Relaxed structures: CH on Bi2Se3

In the stack, the two sheets are strained by up to about 3% to share a cell.

The stack (Bi14C38H38Se21), relaxed in r2SCAN+rVV10:
111
Lattice="10.9694 0 0 -5.4847 9.4998 0 0 0 26.4247" pbc="T T F"
Se 0 0 7.003
Se 7.051 1.357 7.004
Se 3.134 2.715 7.004
Se -0.784 4.072 7.004
Se 6.268 5.428 7.004
Se 2.351 6.785 7.004
Se -1.567 8.143 7.004
Bi 4.701 0.905 8.557
Bi 0.784 2.262 8.557
Bi 7.835 3.619 8.557
Bi 3.918 4.976 8.557
Bi 0 6.333 8.556
Bi -3.918 7.69 8.557
Bi 3.134 9.048 8.557
Se 2.351 0.452 10.504
Se 9.402 1.81 10.504
Se 5.485 3.167 10.506
Se 1.567 4.524 10.504
Se -2.35 5.881 10.504
Se 4.701 7.238 10.504
Se 0.784 8.595 10.504
Bi 0 0 12.446
Bi 7.051 1.357 12.447
Bi 3.134 2.714 12.447
Bi -0.784 4.072 12.447
Bi 6.268 5.428 12.446
Bi 2.35 6.785 12.446
Bi -1.567 8.142 12.447
Se 4.701 0.904 14.003
Se 0.783 2.261 14.003
Se 7.835 3.619 14.003
Se 3.918 4.977 14.002
Se 0.001 6.333 14.004
Se -3.919 7.691 14.002
Se 3.134 9.047 14.001
H 1.753 0.337 16.749
H 5.795 3.337 16.749
H -0.845 3.837 16.749
H 5.506 5.837 16.75
H 3.197 6.837 16.75
H 0.888 7.837 16.75
H 5.217 8.337 16.75
H -1.422 8.836 16.75
H 6.084 0.837 16.751
H -0.556 1.336 16.75
H 3.774 1.837 16.751
H 8.104 2.336 16.751
H 1.465 2.837 16.753
H 3.485 4.336 16.754
H 7.815 4.837 16.752
H 1.176 5.336 16.75
H -1.134 6.337 16.752
H -3.442 7.336 16.754
H 2.908 9.337 16.755
C 1.753 0.337 17.857
C 6.084 0.837 17.857
C -0.556 1.336 17.857
C 3.774 1.837 17.858
C 8.104 2.336 17.858
C 1.465 2.837 17.859
C 5.795 3.337 17.857
C -0.845 3.837 17.856
C 3.485 4.336 17.859
C 7.815 4.837 17.858
C 1.176 5.336 17.857
C 5.506 5.837 17.857
C -1.134 6.337 17.858
C 3.196 6.837 17.857
C -3.442 7.336 17.86
C 0.887 7.837 17.857
C 5.217 8.337 17.857
C -1.422 8.836 17.857
C 2.908 9.337 17.86
C 0.31 0.17 18.32
C 4.64 0.67 18.32
C 8.97 1.17 18.321
C 2.331 1.67 18.32
C 6.661 2.17 18.32
C 0.021 2.67 18.32
C 4.351 3.17 18.321
C 8.681 3.67 18.32
C 2.042 4.17 18.321
C 6.372 4.67 18.32
C -0.268 5.17 18.32
C 4.063 5.67 18.32
C -2.577 6.17 18.322
C 1.753 6.67 18.32
C 6.084 7.17 18.32
C -0.556 7.67 18.32
C 3.774 8.17 18.32
C -2.865 8.67 18.32
C 1.465 9.17 18.321
H 0.31 0.17 19.426
H 4.64 0.67 19.426
H 8.97 1.17 19.427
H 2.331 1.67 19.427
H 6.661 2.17 19.427
H 0.021 2.67 19.426
H 4.352 3.17 19.427
H 8.682 3.67 19.426
H 2.042 4.17 19.428
H 6.372 4.67 19.426
H -0.267 5.17 19.426
H 4.063 5.67 19.426
H -2.577 6.17 19.428
H 1.753 6.67 19.426
H 6.083 7.17 19.427
H -0.556 7.67 19.427
H 3.774 8.169 19.427
H -2.865 8.67 19.427
H 1.464 9.17 19.427
